Relaxed structures from a DFT study of these cases:
- a Si vacancy with added 2 H near the interface of SiO2 on 4H-SiC(11-20)
- a Si vacancy near the interface of SiO2 on 4H-SiC(11-20)

They can include metastable forms and reference structures, such as a clean host or a free molecule. Learned potentials proposed many of the starting structures, and made any amorphous part.

A periodic cell (C80H4O57Si105, charge -1, net moment 3 μB), relaxed in r2SCAN:
246
Lattice="10.6618 0 0 0 10.0772 0 0.455 0.5969 26.1351" pbc="T T T"
C 8.102 2.116 0.519
Si 2.803 0.157 0.62
C 2.822 2.08 0.582
C 6.417 9.521 0.614
Si 8.118 0.213 0.713
Si 4.569 5.19 0.719
C 4.55 7.08 0.657
C 10.048 7.224 0.736
Si 6.342 7.626 0.662
Si 1.017 2.635 0.767
Si 6.328 2.726 0.767
C 0.931 4.532 0.774
C 6.335 4.598 0.811
Si 9.918 5.354 0.783
C 1.084 9.516 0.753
Si 1.173 7.671 0.887
Si 9.018 2.731 2.138
Si 0.124 0.173 2.225
Si 5.446 0.151 2.163
Si 3.695 2.67 2.186
C 3.682 4.554 2.236
C 7.268 7.109 2.217
Si 9.045 7.773 2.234
C 3.673 9.618 2.192
C 9.012 9.66 2.225
C 5.46 2.04 2.254
C 0.118 2.057 2.258
C 9.025 4.623 2.263
Si 1.909 5.164 2.288
Si 7.247 5.225 2.307
Si 3.717 7.714 2.251
C 1.98 7.034 2.368
C 2.792 2.061 3.736
C 8.131 2.089 3.716
C 6.355 9.617 3.722
Si 2.799 0.168 3.75
Si 8.126 0.196 3.76
Si 1.01 2.681 3.796
Si 6.349 2.683 3.784
C 1.015 4.563 3.815
C 6.347 4.574 3.809
Si 4.575 5.2 3.784
Si 9.908 5.214 3.807
C 4.61 7.101 3.772
C 9.913 7.116 3.779
Si 1.034 7.72 3.825
Si 6.378 7.733 3.767
C 1.026 9.61 3.761
Si 0.131 0.169 5.313
Si 5.463 0.168 5.289
C 0.126 2.06 5.323
C 5.462 2.061 5.312
Si 3.682 2.684 5.296
Si 9.014 2.695 5.295
C 3.685 4.574 5.314
C 9.016 4.581 5.325
Si 1.91 5.203 5.343
Si 7.24 5.208 5.339
C 1.92 7.1 5.345
C 7.251 7.105 5.307
Si 3.698 7.724 5.313
Si 9.023 7.734 5.32
C 3.687 9.614 5.289
C 9.011 9.626 5.296
Si 2.796 0.168 6.842
Si 8.127 0.173 6.846
C 2.792 2.062 6.831
C 8.125 2.067 6.834
C 4.583 7.101 6.841
C 9.912 7.106 6.849
Si 6.359 7.727 6.85
C 1.018 9.616 6.849
C 6.35 9.616 6.83
Si 1.014 2.687 6.87
Si 6.347 2.687 6.86
C 1.02 4.575 6.869
C 6.351 4.576 6.864
Si 4.576 5.205 6.86
Si 9.907 5.209 6.866
Si 1.026 7.727 6.874
C 5.456 2.063 8.391
C 10.787 2.066 8.406
Si 3.678 2.686 8.382
Si 9.01 2.694 8.394
C 3.681 4.574 8.386
C 9.024 4.581 8.387
Si 1.907 5.207 8.415
Si 7.247 5.206 8.407
C 1.915 7.104 8.399
C 7.249 7.103 8.379
Si 3.691 7.725 8.383
Si 9.025 7.725 8.396
C 3.682 9.614 8.376
C 9.013 9.614 8.377
Si 5.458 10.246 8.384
Si 10.788 10.25 8.399
C 2.785 2.059 9.906
C 8.116 2.053 9.916
Si 6.346 2.691 9.943
C 6.345 4.578 9.928
Si 4.58 5.203 9.928
C 4.588 7.097 9.899
C 9.921 7.103 9.92
Si 1.026 7.73 9.943
Si 6.364 7.724 9.922
C 1.011 9.622 9.934
C 6.342 9.614 9.917
Si 2.788 10.243 9.925
Si 8.12 10.243 9.923
Si 1.008 2.692 9.965
C 1.026 4.577 9.95
Si 9.914 5.211 9.96
C 8.941 4.524 11.347
Si 3.668 2.684 11.444
C 7.271 7.104 11.443
Si 3.702 7.711 11.435
C 5.444 2.067 11.482
C 10.773 2.08 11.518
Si 9.001 2.697 11.475
C 3.699 4.565 11.456
Si 1.916 5.218 11.49
Si 7.254 5.207 11.482
C 1.931 7.106 11.46
Si 9.051 7.708 11.475
C 3.678 9.601 11.456
C 9.002 9.617 11.452
Si 5.442 10.253 11.462
Si 10.778 10.255 11.488
C 2.742 2.029 12.921
C 4.648 7.038 12.905
C 8.082 2.039 12.99
Si 6.337 2.693 13.043
C 6.367 4.572 13.022
Si 4.597 5.158 13.01
C 9.953 7.251 13.018
Si 1.07 7.719 13.022
Si 6.385 7.74 12.958
C 1.004 9.617 13.018
C 6.303 9.63 12.991
Si 2.767 10.232 12.997
Si 8.085 10.226 12.993
Si 1.011 2.738 13.075
C 1.277 4.572 13.084
Si 3.572 2.602 14.444
Si 8.984 2.754 14.417
Si 3.86 7.683 14.405
C 8.988 4.586 14.535
Si 7.304 5.304 14.486
C 2.085 7.212 14.544
C 7.257 7.168 14.504
Si 9.021 7.696 14.536
C 3.727 9.525 14.487
C 8.978 9.566 14.484
Si 10.691 10.218 14.516
C 5.362 2.042 14.575
C 10.723 2.035 14.583
C 3.748 4.503 14.608
Si 2.013 5.332 14.621
Si 5.453 10.225 14.587
H 8.489 9.967 15.38
H 2.877 2.091 15.641
O 4.753 7.268 15.749
O 0.98 5.067 15.843
O 3.06 9.489 15.813
O 6.197 9.466 15.849
O 5.497 2.698 15.888
O 6.434 5.041 15.865
Si 10.029 5.321 15.855
O 9.711 6.936 15.863
O 0.56 9.473 15.875
O 8.461 2.326 15.951
O 0.345 2.433 15.989
Si 5.011 4.29 15.989
Si 6.295 7.815 15.968
Si 1.784 8.414 15.955
Si 9.683 2.828 16.918
O 9.62 4.443 17.197
O 4.368 4.61 17.434
O 6.932 7.487 17.438
O 1.672 7.618 17.353
O 9.675 2.089 18.332
Si 1.739 7.79 18.946
Si 7.169 8.123 18.913
Si 4.564 4.273 18.985
O 8.614 8.872 18.977
O 3.321 8.018 19.235
O 5.867 9.066 19.163
O 4.031 2.797 19.292
O 6.127 4.33 19.373
O 0.645 8.918 19.365
O 3.698 10.418 19.632
O 1.403 6.471 19.839
Si 9.32 2.121 19.895
O 3.748 5.299 19.907
Si 4.414 9.018 19.86
Si 9.844 9.214 19.995
Si 3.308 1.743 20.243
O 1.719 2.008 20.244
O 7.768 2.447 20.165
O 7.201 7.086 20.151
O 9.7 0.67 20.454
O 10.169 3.211 20.734
Si 6.883 3.695 20.654
Si 2.468 5.702 20.796
Si 0.991 2.984 21.306
O 7.751 4.863 21.339
O 1.743 4.407 21.419
O 9.731 8.411 21.388
O 4.608 8.648 21.424
Si 7.183 6.348 21.588
O 3.72 1.784 21.805
O 5.815 3.247 21.761
O 3.025 6.611 22.024
O 5.665 6.352 22.169
Si 4.418 7.364 22.387
Si 5.003 2.209 22.669
O 8.118 7 22.736
O 1.012 2.296 22.785
Si 8.993 8.354 22.815
O 5.902 0.922 22.986
O 7.994 9.578 23.131
Si 7.194 0.661 23.922
O 8.079 2.026 23.927
O 4.417 7.886 23.913
O 4.537 2.899 24.041
O 10.042 3.772 24.048
O 10.136 8.28 23.966
Si 0.86 3.13 24.161
O 2.226 4.018 24.338
O 7.593 4.561 24.433
Si 8.645 3.303 24.747
Si 3.639 3.665 25.124
Si 3.964 8.349 25.381
Si 10.303 8.979 25.406
O 6.476 10.471 25.379
O 4.317 5.096 25.53
Si 7.766 5.795 25.504
O 7.447 7.419 25.463
O 0.969 9.954 25.525
O 3.872 9.989 25.479
O 9.149 10.114 25.524
O 0.76 2.449 25.632
H 6.015 2.885 25.737
O 9.377 5.653 25.677
O 2.474 7.743 25.701
H 1.913 5.527 26.04

A periodic cell (C80H4O57Si105, charge -1, net moment 1 μB), relaxed in r2SCAN:
246
Lattice="10.6618 0 0 0 10.0772 0 0.455 0.5969 26.1351" pbc="T T T"
C 8.096 2.111 0.528
Si 2.799 0.15 0.627
C 2.817 2.074 0.586
C 6.412 9.515 0.624
Si 8.113 0.207 0.722
Si 4.562 5.184 0.732
C 4.544 7.073 0.664
C 10.043 7.217 0.742
Si 6.336 7.619 0.669
Si 1.011 2.627 0.772
Si 6.321 2.72 0.777
C 0.925 4.524 0.787
C 6.328 4.592 0.824
Si 9.913 5.346 0.798
C 1.08 9.508 0.761
Si 1.169 7.663 0.894
Si 9.013 2.723 2.149
Si 5.441 0.143 2.172
Si 0.12 0.164 2.233
Si 3.688 2.662 2.194
C 3.676 4.545 2.248
C 7.262 7.101 2.224
Si 9.04 7.764 2.242
C 3.667 9.61 2.199
C 9.007 9.652 2.233
C 0.112 2.048 2.263
C 5.453 2.031 2.261
C 9.019 4.614 2.28
Si 1.902 5.154 2.304
Si 7.24 5.217 2.32
Si 3.711 7.705 2.26
C 1.974 7.025 2.376
C 2.785 2.05 3.743
C 8.126 2.08 3.725
C 6.349 9.607 3.728
Si 2.793 0.158 3.758
Si 8.12 0.187 3.768
Si 1.004 2.671 3.804
Si 6.342 2.674 3.793
C 1.008 4.553 3.833
C 6.34 4.564 3.821
Si 4.567 5.19 3.798
Si 9.902 5.204 3.827
C 4.603 7.09 3.78
C 9.906 7.106 3.787
Si 1.028 7.709 3.835
Si 6.371 7.723 3.774
C 1.02 9.599 3.768
Si 0.126 0.157 5.32
Si 5.455 0.157 5.295
C 0.121 2.049 5.328
C 5.455 2.05 5.318
Si 3.675 2.672 5.305
Si 9.009 2.684 5.307
C 3.677 4.562 5.329
C 7.244 7.094 5.313
Si 3.689 7.711 5.322
Si 9.015 7.723 5.327
C 3.68 9.601 5.295
C 9.005 9.615 5.304
C 9.01 4.571 5.351
Si 1.901 5.191 5.37
Si 7.232 5.197 5.353
C 1.912 7.087 5.355
C 2.787 2.047 6.837
C 8.118 2.059 6.844
C 4.574 7.086 6.848
C 6.343 9.604 6.833
Si 2.789 10.23 6.848
Si 8.119 0.164 6.851
Si 1.009 2.676 6.877
Si 6.34 2.676 6.867
C 1.014 4.564 6.905
C 6.342 4.564 6.876
Si 4.563 5.191 6.878
Si 9.902 5.197 6.9
C 9.903 7.094 6.856
Si 1.02 7.709 6.887
Si 6.348 7.715 6.853
C 1.012 9.599 6.853
C 5.45 2.048 8.395
C 10.783 2.051 8.402
Si 3.669 2.668 8.392
Si 9.013 2.685 8.4
C 3.671 4.554 8.406
C 9.013 4.57 8.439
Si 7.234 5.195 8.417
C 1.908 7.08 8.408
C 7.237 7.091 8.381
Si 3.677 7.703 8.392
Si 9.014 7.718 8.393
C 3.675 9.594 8.38
C 9.004 9.61 8.382
Si 5.448 10.232 8.384
Si 10.786 10.235 8.401
Si 1.895 5.184 8.485
C 2.779 2.035 9.909
C 8.119 2.075 9.934
Si 6.337 2.675 9.945
C 6.335 4.56 9.937
C 4.57 7.071 9.907
C 9.913 7.095 9.907
Si 6.338 7.714 9.914
C 1.007 9.591 9.926
C 6.337 9.605 9.915
Si 2.779 10.219 9.929
Si 8.117 10.24 9.928
Si 1.002 2.687 9.961
C 1.022 4.559 10.037
Si 4.545 5.176 9.956
Si 9.938 5.208 9.991
Si 1.03 7.694 9.955
Si 3.674 2.647 11.445
C 7.247 7.094 11.428
Si 3.667 7.668 11.442
Si 9.021 7.698 11.432
C 8.996 9.583 11.45
C 5.45 2.039 11.477
C 10.749 2.022 11.471
Si 9.017 2.716 11.476
C 3.7 4.513 11.495
Si 7.232 5.205 11.461
C 1.904 7.05 11.471
C 3.671 9.564 11.456
Si 5.431 10.23 11.458
Si 10.768 10.222 11.463
C 9.043 4.661 11.575
Si 1.909 5.092 11.851
C 2.757 1.972 12.908
Si 1.058 2.772 12.926
C 9.49 5.368 12.886
C 9.861 6.902 12.941
C 4.642 7.022 12.913
Si 6.371 7.734 12.947
C 8.084 2.034 12.967
Si 6.334 2.681 13.03
C 6.382 4.562 13
Si 4.609 5.135 12.998
Si 1.055 7.657 13.007
C 0.97 9.559 12.993
C 6.306 9.621 12.987
Si 2.756 10.186 12.994
Si 8.086 10.218 12.972
C 9.072 4.699 14.209
Si 9.025 2.8 14.323
Si 2.176 5.443 14.312
Si 3.569 2.587 14.424
Si 7.286 5.307 14.45
Si 3.871 7.702 14.413
C 9.012 9.537 14.43
C 10.744 2.061 14.501
C 7.259 7.163 14.495
Si 9.024 7.678 14.457
C 3.742 9.536 14.502
Si 10.711 10.233 14.472
C 5.371 2.034 14.567
C 3.803 4.478 14.578
C 2.091 7.29 14.565
Si 5.462 10.227 14.579
O 0.984 4.923 15.295
H 8.513 9.867 15.349
H 2.892 2.097 15.637
Si 10.12 5.335 15.619
O 9.808 6.938 15.74
O 6.49 4.985 15.845
O 4.772 7.27 15.754
O 3.098 9.519 15.844
O 6.223 9.471 15.838
O 0.379 2.394 15.928
O 8.485 2.514 15.867
O 5.517 2.668 15.888
O 0.585 9.536 15.858
Si 5.039 4.259 15.975
Si 6.308 7.822 15.964
Si 1.8 8.467 15.966
Si 9.751 2.896 16.831
O 9.777 4.524 16.995
O 4.41 4.612 17.418
O 6.958 7.485 17.425
O 1.656 7.643 17.351
O 9.666 2.232 18.274
Si 1.742 7.805 18.943
Si 7.182 8.121 18.904
Si 4.58 4.291 18.974
O 8.624 8.877 18.963
O 3.322 8.041 19.228
O 5.877 9.057 19.152
O 4.034 2.823 19.295
O 6.139 4.347 19.378
O 0.654 8.933 19.368
O 3.732 10.441 19.626
Si 9.335 2.18 19.845
O 1.411 6.482 19.833
O 3.761 5.33 19.879
Si 4.425 9.029 19.855
Si 9.85 9.245 19.976
O 7.783 2.472 20.149
O 7.221 7.083 20.14
Si 3.319 1.757 20.241
O 1.728 2.01 20.238
O 9.724 0.719 20.358
O 10.191 3.248 20.704
Si 6.89 3.705 20.657
Si 2.485 5.715 20.783
Si 1.004 2.998 21.294
O 7.758 4.869 21.348
O 1.775 4.411 21.403
O 9.729 8.485 21.39
O 4.616 8.66 21.419
Si 7.198 6.359 21.585
O 3.721 1.797 21.805
O 5.825 3.243 21.759
O 3.04 6.62 22.014
O 5.681 6.371 22.167
Si 4.428 7.377 22.386
Si 5.003 2.216 22.673
O 8.144 7.013 22.719
O 1.005 2.315 22.775
Si 8.996 8.378 22.815
O 5.892 0.925 22.997
O 7.981 9.583 23.142
Si 7.183 0.666 23.935
O 8.071 2.027 23.936
O 4.415 7.89 23.914
O 4.535 2.912 24.04
O 10.138 8.29 23.966
O 10.035 3.772 24.053
Si 0.854 3.133 24.162
O 2.221 4.019 24.342
O 7.588 4.561 24.441
Si 8.639 3.303 24.758
Si 3.633 3.665 25.131
Si 3.96 8.343 25.387
Si 10.299 8.976 25.414
O 6.468 10.47 25.391
O 4.31 5.094 25.541
Si 7.76 5.789 25.518
O 7.442 7.412 25.468
O 0.965 9.95 25.533
O 3.866 9.983 25.485
O 9.144 10.11 25.532
O 0.757 2.446 25.631
H 6.009 2.882 25.744
O 9.37 5.642 25.694
O 2.469 7.737 25.706
H 1.908 5.523 26.056

A periodic cell (C80H4O57Si105, charge +1, net moment 1 μB), relaxed in r2SCAN:
246
Lattice="10.6618 0 0 0 10.0772 0 0.455 0.5969 26.1351" pbc="T T T"
C 8.094 2.112 0.518
Si 2.795 0.154 0.615
C 2.81 2.076 0.583
C 6.409 9.517 0.607
Si 8.109 0.21 0.706
Si 4.561 5.185 0.712
C 4.542 7.074 0.657
C 10.042 7.219 0.738
Si 6.333 7.621 0.653
Si 1.006 2.628 0.754
Si 6.32 2.721 0.759
C 0.921 4.526 0.775
C 6.326 4.593 0.809
Si 9.911 5.35 0.777
C 1.079 9.511 0.756
Si 1.167 7.666 0.883
Si 9.01 2.725 2.127
Si 5.438 0.146 2.152
Si 0.116 0.168 2.219
Si 3.685 2.664 2.177
C 3.673 4.548 2.237
C 7.26 7.104 2.217
Si 3.709 7.708 2.244
Si 9.036 7.767 2.227
C 3.665 9.612 2.194
C 9.004 9.654 2.227
C 5.45 2.034 2.252
C 0.108 2.051 2.255
C 9.016 4.616 2.266
Si 1.9 5.157 2.282
Si 7.237 5.22 2.298
C 1.972 7.028 2.371
Si 2.792 0.162 3.742
C 2.783 2.054 3.739
C 8.123 2.082 3.717
C 6.347 9.61 3.722
Si 8.118 0.189 3.752
Si 1.002 2.674 3.785
Si 6.339 2.676 3.772
C 1.004 4.556 3.819
C 6.336 4.566 3.807
Si 4.565 5.194 3.775
Si 9.899 5.207 3.799
C 4.601 7.094 3.775
C 9.905 7.108 3.784
Si 1.026 7.714 3.819
Si 6.369 7.726 3.756
C 1.018 9.604 3.765
Si 0.125 0.161 5.304
Si 5.455 0.158 5.277
C 0.118 2.052 5.325
C 5.451 2.051 5.311
Si 3.673 2.676 5.286
Si 9.006 2.683 5.281
C 3.673 4.566 5.319
C 9.004 4.571 5.333
Si 1.901 5.197 5.335
Si 7.227 5.2 5.324
C 7.243 7.096 5.308
Si 3.689 7.718 5.304
Si 9.014 7.726 5.311
C 3.679 9.606 5.294
C 9.006 9.616 5.301
C 1.911 7.092 5.352
Si 2.793 0.16 6.835
Si 8.12 0.157 6.836
C 2.784 2.056 6.837
C 8.114 2.052 6.831
Si 6.334 2.673 6.845
C 4.574 7.093 6.846
Si 6.349 7.719 6.834
C 6.344 9.605 6.833
Si 1.008 2.677 6.858
C 1.008 4.567 6.883
C 6.333 4.563 6.858
Si 4.558 5.2 6.851
Si 9.901 5.203 6.853
C 9.906 7.095 6.861
Si 1.022 7.722 6.869
C 1.014 9.609 6.855
C 5.442 2.048 8.39
C 10.779 2.059 8.412
Si 3.664 2.677 8.376
Si 9.002 2.664 8.363
C 3.665 4.569 8.405
C 8.993 4.555 8.397
Si 1.89 5.21 8.412
Si 7.219 5.197 8.373
C 1.912 7.101 8.412
C 7.245 7.088 8.376
Si 3.693 7.721 8.379
Si 9.015 7.712 8.388
C 3.678 9.607 8.386
C 9.014 9.6 8.389
Si 5.456 10.23 8.375
Si 10.789 10.24 8.392
C 8.1 2.041 9.901
C 2.777 2.061 9.918
Si 6.317 2.664 9.925
C 6.336 4.554 9.911
Si 4.553 5.207 9.937
Si 9.897 5.195 9.888
C 4.597 7.096 9.909
C 9.921 7.068 9.942
Si 1.042 7.728 9.949
Si 6.377 7.71 9.91
C 1.006 9.626 9.945
C 6.349 9.601 9.929
Si 2.792 10.243 9.926
Si 8.129 10.203 9.929
Si 1.006 2.686 9.954
C 0.99 4.571 9.992
Si 8.962 2.653 11.41
Si 7.241 5.168 11.406
C 7.321 7.058 11.441
Si 3.722 7.728 11.44
C 5.439 2.073 11.489
C 10.75 2.133 11.526
Si 3.656 2.694 11.45
C 3.67 4.578 11.49
Si 1.887 5.246 11.53
C 1.946 7.127 11.474
Si 9.095 7.66 11.509
C 3.683 9.62 11.471
C 9.029 9.578 11.48
Si 5.449 10.254 11.463
Si 10.783 10.261 11.492
C 2.716 2.087 12.936
C 4.682 7.054 12.905
C 8.103 2.085 12.965
Si 6.341 2.693 13.039
C 6.441 4.572 12.989
Si 4.627 5.18 13.005
Si 6.421 7.74 12.959
Si 1.117 7.753 13.044
C 1.006 9.636 13.023
C 6.336 9.638 12.985
Si 8.112 10.23 12.994
Si 2.77 10.265 13.008
Si 0.993 2.802 13.097
C 0.97 4.747 13.128
C 10.049 6.961 13.083
C 10.222 5.423 13.306
C 9.25 4.737 14.314
Si 9.051 2.834 14.355
Si 7.403 5.339 14.429
Si 3.9 7.706 14.413
Si 3.588 2.626 14.46
C 7.312 7.185 14.495
Si 9.078 7.707 14.55
C 3.748 9.55 14.49
C 9.025 9.57 14.468
Si 10.724 10.246 14.532
C 5.379 2.052 14.569
C 10.735 2.057 14.598
C 3.789 4.526 14.6
C 2.123 7.243 14.558
Si 5.479 10.234 14.586
Si 2.05 5.373 14.655
H 8.521 9.912 15.382
H 2.885 2.124 15.655
O 4.812 7.269 15.732
O 8.413 2.523 15.844
O 6.572 4.957 15.784
O 3.111 9.507 15.826
O 6.24 9.478 15.834
O 5.493 2.688 15.887
O 1.045 5.09 15.902
Si 10.1 5.366 15.915
O 9.751 6.967 15.888
O 0.606 9.505 15.878
O 0.295 2.468 16.004
Si 5.093 4.3 15.986
Si 6.344 7.831 15.982
Si 1.829 8.445 15.988
Si 9.614 2.876 16.911
O 9.583 4.493 17.183
O 4.496 4.667 17.422
O 6.991 7.475 17.422
O 1.701 7.622 17.352
O 9.508 2.112 18.29
Si 7.211 8.101 18.923
Si 4.614 4.293 18.988
Si 1.772 7.794 18.959
O 8.65 8.858 18.962
O 5.904 9.031 19.143
O 3.98 2.852 19.247
O 3.344 8.06 19.218
O 6.174 4.273 19.382
O 0.668 8.911 19.354
O 3.806 10.461 19.593
O 1.447 6.46 19.82
Si 9.306 2.123 19.898
O 3.821 5.359 19.88
Si 4.455 9.034 19.857
Si 9.872 9.211 19.991
O 7.245 7.05 20.14
Si 3.327 1.755 20.214
O 1.729 1.955 20.219
O 7.771 2.405 20.27
O 9.75 0.678 20.403
O 10.21 3.227 20.649
Si 6.894 3.678 20.707
Si 2.52 5.695 20.778
Si 1.017 2.969 21.262
O 1.816 4.37 21.353
O 7.771 4.85 21.364
O 9.746 8.429 21.388
O 4.626 8.656 21.418
Si 7.21 6.34 21.597
O 3.724 1.801 21.777
O 5.796 3.278 21.797
O 3.05 6.605 22.014
O 5.69 6.366 22.165
Si 4.437 7.369 22.382
Si 4.991 2.205 22.673
O 8.146 6.999 22.736
O 0.999 2.313 22.754
Si 9.005 8.36 22.814
O 5.897 0.918 22.973
O 7.996 9.577 23.127
Si 7.186 0.656 23.912
O 8.071 2.021 23.926
O 4.42 7.887 23.91
O 10.032 3.772 24.04
O 10.147 8.281 23.965
O 4.513 2.864 24.055
Si 0.849 3.13 24.142
O 2.214 4.019 24.332
O 7.58 4.556 24.431
Si 8.637 3.3 24.736
Si 3.623 3.66 25.119
Si 3.958 8.345 25.374
Si 10.301 8.977 25.404
O 6.469 10.464 25.373
O 4.308 5.087 25.529
Si 7.758 5.79 25.497
O 7.44 7.414 25.46
O 0.968 9.949 25.53
O 3.866 9.984 25.481
O 9.148 10.11 25.526
O 0.753 2.446 25.617
H 6.004 2.875 25.734
O 9.367 5.645 25.68
O 2.47 7.736 25.703
H 1.904 5.522 26.04

A periodic cell (C80H4O57Si105), relaxed in r2SCAN:
246
Lattice="10.6618 0 0 0 10.0772 0 0.455 0.5969 26.1351" pbc="T T T"
C 8.101 2.113 0.522
Si 2.802 0.153 0.619
C 2.821 2.076 0.584
C 6.416 9.517 0.613
Si 8.117 0.209 0.711
Si 4.568 5.186 0.721
C 4.549 7.075 0.656
C 10.047 7.218 0.735
Si 6.341 7.621 0.658
Si 1.016 2.63 0.768
Si 6.327 2.722 0.768
C 0.93 4.526 0.785
C 6.333 4.593 0.816
Si 9.919 5.349 0.789
C 1.084 9.51 0.755
Si 1.173 7.665 0.885
Si 9.018 2.726 2.139
Si 5.445 0.146 2.16
Si 0.123 0.167 2.224
Si 3.694 2.665 2.185
C 3.681 4.548 2.242
C 7.267 7.104 2.217
Si 3.716 7.708 2.248
Si 9.044 7.767 2.23
C 3.672 9.613 2.193
C 9.011 9.655 2.226
C 5.459 2.034 2.256
C 0.117 2.051 2.262
C 9.025 4.617 2.275
Si 1.908 5.158 2.297
Si 7.246 5.22 2.309
C 1.979 7.028 2.37
Si 2.798 0.161 3.747
C 2.791 2.054 3.739
C 8.131 2.084 3.722
C 6.354 9.611 3.722
Si 8.125 0.19 3.758
Si 1.009 2.675 3.798
Si 6.348 2.677 3.783
C 1.014 4.556 3.832
C 6.347 4.567 3.815
Si 4.574 5.194 3.785
Si 9.908 5.208 3.817
C 4.608 7.093 3.773
C 9.912 7.109 3.781
Si 1.033 7.713 3.824
Si 6.376 7.726 3.762
C 1.024 9.603 3.763
Si 0.131 0.161 5.309
Si 5.461 0.16 5.282
C 0.126 2.053 5.329
C 5.461 2.053 5.314
Si 3.681 2.675 5.294
Si 9.015 2.687 5.297
C 3.685 4.566 5.322
C 9.018 4.574 5.348
Si 7.24 5.201 5.34
C 1.919 7.091 5.349
C 7.25 7.097 5.306
Si 3.696 7.716 5.308
Si 9.021 7.727 5.314
C 3.685 9.605 5.29
C 9.01 9.619 5.299
Si 1.91 5.195 5.361
Si 2.794 0.158 6.835
Si 8.124 0.167 6.84
C 2.791 2.052 6.833
C 8.124 2.062 6.842
C 4.581 7.091 6.842
C 9.91 7.097 6.849
Si 6.355 7.719 6.839
C 1.017 9.605 6.85
C 6.348 9.607 6.828
Si 1.015 2.679 6.871
Si 6.346 2.679 6.855
C 1.022 4.567 6.909
C 6.353 4.568 6.871
Si 4.573 5.196 6.861
Si 9.91 5.2 6.889
Si 1.026 7.715 6.872
C 5.453 2.051 8.39
C 10.788 2.059 8.411
Si 3.674 2.673 8.378
Si 9.015 2.684 8.394
C 3.683 4.56 8.397
C 9.027 4.569 8.438
Si 7.248 5.199 8.402
C 1.916 7.087 8.401
C 7.247 7.094 8.374
Si 3.688 7.711 8.376
Si 9.022 7.721 8.377
C 3.68 9.6 8.375
C 9.01 9.612 8.378
Si 5.454 10.236 8.372
Si 10.789 10.241 8.39
Si 1.909 5.193 8.47
C 2.78 2.042 9.904
C 8.117 2.066 9.932
Si 6.337 2.673 9.934
C 6.354 4.56 9.925
Si 4.57 5.186 9.929
C 4.583 7.081 9.897
C 9.925 7.093 9.898
Si 1.035 7.711 9.93
Si 6.352 7.717 9.901
C 1.009 9.603 9.925
C 6.339 9.607 9.912
Si 2.784 10.228 9.915
Si 8.12 10.232 9.919
Si 1.008 2.686 9.963
Si 9.939 5.208 9.982
C 1.039 4.567 10.056
Si 3.666 2.661 11.43
C 7.257 7.089 11.422
Si 3.695 7.696 11.426
Si 9.035 7.675 11.421
Si 5.435 10.236 11.45
C 5.439 2.045 11.474
C 10.743 2.036 11.491
Si 8.995 2.699 11.472
C 3.716 4.53 11.464
Si 7.229 5.204 11.451
C 1.927 7.089 11.451
C 3.671 9.587 11.455
C 9 9.569 11.45
Si 10.764 10.217 11.461
C 9.046 4.644 11.578
Si 1.963 5.191 11.729
C 2.72 2.017 12.907
C 9.525 5.286 12.878
C 9.887 6.837 12.93
C 4.649 7.023 12.898
Si 6.378 7.731 12.938
C 8.072 2.014 12.969
Si 0.981 2.696 12.999
Si 6.324 2.67 13.024
C 6.383 4.553 12.988
Si 4.623 5.137 12.981
Si 1.064 7.647 13
C 0.964 9.551 12.993
C 6.3 9.615 12.981
Si 2.744 10.196 12.988
Si 8.08 10.196 12.968
C 9.06 4.666 14.199
Si 8.981 2.767 14.348
Si 2.17 5.409 14.307
Si 3.564 2.593 14.427
Si 7.272 5.297 14.441
Si 3.874 7.698 14.397
C 9.005 9.494 14.417
C 7.261 7.148 14.486
C 2.096 7.252 14.542
Si 9.031 7.633 14.45
C 3.726 9.535 14.491
Si 10.693 10.191 14.481
C 5.358 2.028 14.557
C 10.702 2.027 14.551
C 3.8 4.482 14.559
Si 5.455 10.219 14.574
O 0.962 4.866 15.245
H 8.501 9.8 15.344
H 2.872 2.107 15.633
Si 10.109 5.298 15.615
O 9.816 6.902 15.731
O 4.774 7.262 15.73
O 6.489 4.967 15.835
O 3.083 9.493 15.827
O 6.219 9.462 15.825
O 8.449 2.495 15.889
O 5.484 2.665 15.877
O 0.577 9.488 15.851
O 0.347 2.341 15.958
Si 5.028 4.262 15.978
Si 6.311 7.815 15.963
Si 1.798 8.426 15.966
Si 9.718 2.865 16.861
O 9.772 4.495 16.987
O 1.657 7.596 17.338
O 4.401 4.615 17.413
O 6.962 7.473 17.414
O 9.636 2.216 18.3
Si 1.737 7.783 18.939
Si 7.177 8.111 18.903
Si 4.572 4.282 18.976
O 8.617 8.868 18.953
O 5.866 9.04 19.128
O 3.313 8.039 19.205
O 3.997 2.823 19.275
O 0.641 8.911 19.337
O 6.135 4.312 19.362
O 3.736 10.437 19.607
O 1.411 6.464 19.829
Si 4.418 9.021 19.843
Si 9.321 2.159 19.88
O 3.769 5.335 19.877
Si 9.845 9.224 19.971
O 7.214 7.072 20.134
Si 3.309 1.746 20.233
O 1.715 1.983 20.239
O 7.771 2.448 20.179
O 9.722 0.694 20.366
O 10.186 3.229 20.721
Si 6.879 3.694 20.662
Si 2.487 5.701 20.785
Si 1.005 2.978 21.299
O 7.751 4.862 21.337
O 1.784 4.389 21.391
O 9.73 8.456 21.379
O 4.608 8.649 21.403
Si 7.193 6.351 21.584
O 3.72 1.785 21.793
O 5.803 3.254 21.76
O 3.035 6.611 22.012
O 5.676 6.365 22.162
Si 4.424 7.371 22.379
Si 4.996 2.208 22.668
O 8.138 7.007 22.717
O 1.013 2.302 22.781
Si 8.998 8.368 22.809
O 5.898 0.923 22.983
O 7.989 9.582 23.13
Si 7.188 0.663 23.922
O 8.074 2.026 23.929
O 4.415 7.894 23.905
O 4.528 2.895 24.04
O 10.04 3.77 24.046
O 10.141 8.286 23.958
Si 0.857 3.13 24.162
O 2.221 4.021 24.341
O 7.591 4.561 24.433
Si 8.643 3.302 24.747
Si 3.634 3.664 25.125
Si 3.963 8.346 25.377
Si 10.304 8.976 25.404
O 6.473 10.467 25.38
O 4.316 5.092 25.533
Si 7.766 5.79 25.508
O 7.448 7.413 25.461
O 0.97 9.951 25.527
O 3.871 9.985 25.479
O 9.149 10.11 25.524
O 0.758 2.447 25.633
H 6.014 2.88 25.738
O 9.375 5.641 25.688
O 2.474 7.737 25.701
H 1.915 5.524 26.053
